Relaxed structures from a DFT study of atomic N adsorbed on Hf/N-terminated HfN(100)

They can include metastable forms and reference structures, such as a clean host or a free molecule. Learned potentials proposed many of the starting structures, and made any amorphous part.

A slab (Hf40N41), relaxed in rev-vdW-DF2 with the first 40 atoms held:
81
Lattice="10.1277 0 0 0 10.1277 0 0 0 22.5" pbc="T T F"
N 0.01 0 6
Hf 5.074 0 6
N 3.048 1.013 6
Hf 8.112 1.013 6
Hf 1.023 2.026 6
N 6.087 2.026 6
Hf 4.061 3.038 6
N 9.125 3.038 6
N 2.035 4.051 6
Hf 7.099 4.051 6
Hf 0.01 5.064 6
N 5.074 5.064 6
Hf 3.048 6.077 6
N 8.112 6.077 6
N 1.023 7.089 6
Hf 6.087 7.089 6
N 4.061 8.102 6
Hf 9.125 8.102 6
Hf 2.035 9.115 6
N 7.099 9.115 6
Hf 0.01 0 8.265
N 5.074 0 8.265
Hf 3.048 1.013 8.265
N 8.112 1.013 8.265
N 1.023 2.026 8.265
Hf 6.087 2.026 8.265
N 4.061 3.038 8.265
Hf 9.125 3.038 8.265
Hf 2.035 4.051 8.265
N 7.099 4.051 8.265
N 0.01 5.064 8.265
Hf 5.074 5.064 8.265
N 3.048 6.077 8.265
Hf 8.112 6.077 8.265
Hf 1.023 7.089 8.265
N 6.087 7.089 8.265
Hf 4.061 8.102 8.265
N 9.125 8.102 8.265
N 2.035 9.115 8.265
Hf 7.099 9.115 8.265
N 3.031 1.005 10.547
Hf 8.1 1.014 10.499
Hf 1.035 2.024 10.499
N 6.103 2.033 10.548
Hf 4.088 3.04 10.527
Hf 7.121 4.09 10.537
Hf 10.123 5.115 10.517
Hf 3.023 6.096 10.543
Hf 6.111 7.071 10.543
Hf 9.14 8.051 10.518
Hf 2.014 9.076 10.537
Hf 5.047 10.126 10.527
N 0.006 0.001 10.553
N 9.128 3.037 10.553
N 2.047 4.049 10.556
N 5.069 5.065 10.582
N 8.111 6.08 10.613
N 1.023 7.086 10.614
N 4.065 8.101 10.582
N 7.088 9.117 10.556
N 0.074 4.889 12.647
N 9.06 8.277 12.647
Hf 0.006 0.02 12.687
Hf 3.065 1.021 12.698
Hf 6.07 2.017 12.698
Hf 9.129 3.018 12.687
Hf 2.061 4.019 12.694
Hf 5.101 5.055 12.732
Hf 4.034 8.111 12.732
Hf 7.074 9.147 12.693
N 8.108 1.015 12.828
N 1.027 2.023 12.828
N 4.078 3.047 12.862
N 7.128 4.061 12.852
N 3.042 6.069 12.857
N 6.093 7.097 12.857
N 2.007 9.105 12.852
N 5.056 10.119 12.862
Hf 8.246 6.125 13.074
Hf 0.889 7.041 13.074
N 9.632 6.583 14.443

A slab (Hf40N41), relaxed in rev-vdW-DF2 with the first 40 atoms held:
81
Lattice="10.1277 0 0 0 10.1277 0 0 0 22.5" pbc="T T F"
N 0.01 0 6
Hf 5.074 0 6
N 3.048 1.013 6
Hf 8.112 1.013 6
Hf 1.023 2.026 6
N 6.087 2.026 6
Hf 4.061 3.038 6
N 9.125 3.038 6
N 2.035 4.051 6
Hf 7.099 4.051 6
Hf 0.01 5.064 6
N 5.074 5.064 6
Hf 3.048 6.077 6
N 8.112 6.077 6
N 1.023 7.089 6
Hf 6.087 7.089 6
N 4.061 8.102 6
Hf 9.125 8.102 6
Hf 2.035 9.115 6
N 7.099 9.115 6
Hf 0.01 0 8.265
N 5.074 0 8.265
Hf 3.048 1.013 8.265
N 8.112 1.013 8.265
N 1.023 2.026 8.265
Hf 6.087 2.026 8.265
N 4.061 3.038 8.265
Hf 9.125 3.038 8.265
Hf 2.035 4.051 8.265
N 7.099 4.051 8.265
N 0.01 5.064 8.265
Hf 5.074 5.064 8.265
N 3.048 6.077 8.265
Hf 8.112 6.077 8.265
Hf 1.023 7.089 8.265
N 6.087 7.089 8.265
Hf 4.061 8.102 8.265
N 9.125 8.102 8.265
N 2.035 9.115 8.265
Hf 7.099 9.115 8.265
N 0.014 0.001 10.548
Hf 5.082 0.008 10.524
Hf 8.104 1.024 10.531
Hf 1.015 2.037 10.524
Hf 4.082 3.042 10.519
N 9.114 3.037 10.545
Hf 7.077 4.045 10.542
N 2.044 4.052 10.548
Hf 0.001 5.061 10.531
Hf 3.061 6.066 10.522
N 8.107 6.078 10.544
N 1.033 7.088 10.544
Hf 6.083 7.084 10.533
Hf 9.125 8.099 10.537
Hf 2.043 9.111 10.517
N 3.043 1.014 10.555
N 6.087 2.015 10.579
N 5.073 5.074 10.579
N 4.057 8.105 10.563
N 7.104 9.115 10.561
Hf 3.025 1.008 12.7
Hf 9.202 3.031 12.696
Hf 2.029 4.056 12.693
Hf 8.181 6.138 12.698
Hf 1.031 7.099 12.701
Hf 4.061 8.109 12.713
Hf 7.112 9.12 12.712
Hf 0.015 10.109 12.705
N 5.084 0.013 12.843
N 8.111 1.034 12.833
Hf 6.062 2.044 12.808
N 3.967 3.006 12.765
N 7.223 4.095 12.825
Hf 5.074 5.037 12.809
N 3.072 6.072 12.836
N 6.094 7.083 12.836
N 1.037 2.017 12.855
N 0.028 5.073 12.862
N 9.134 8.126 12.884
N 2.048 9.109 12.85
N 6.333 3.796 13.995
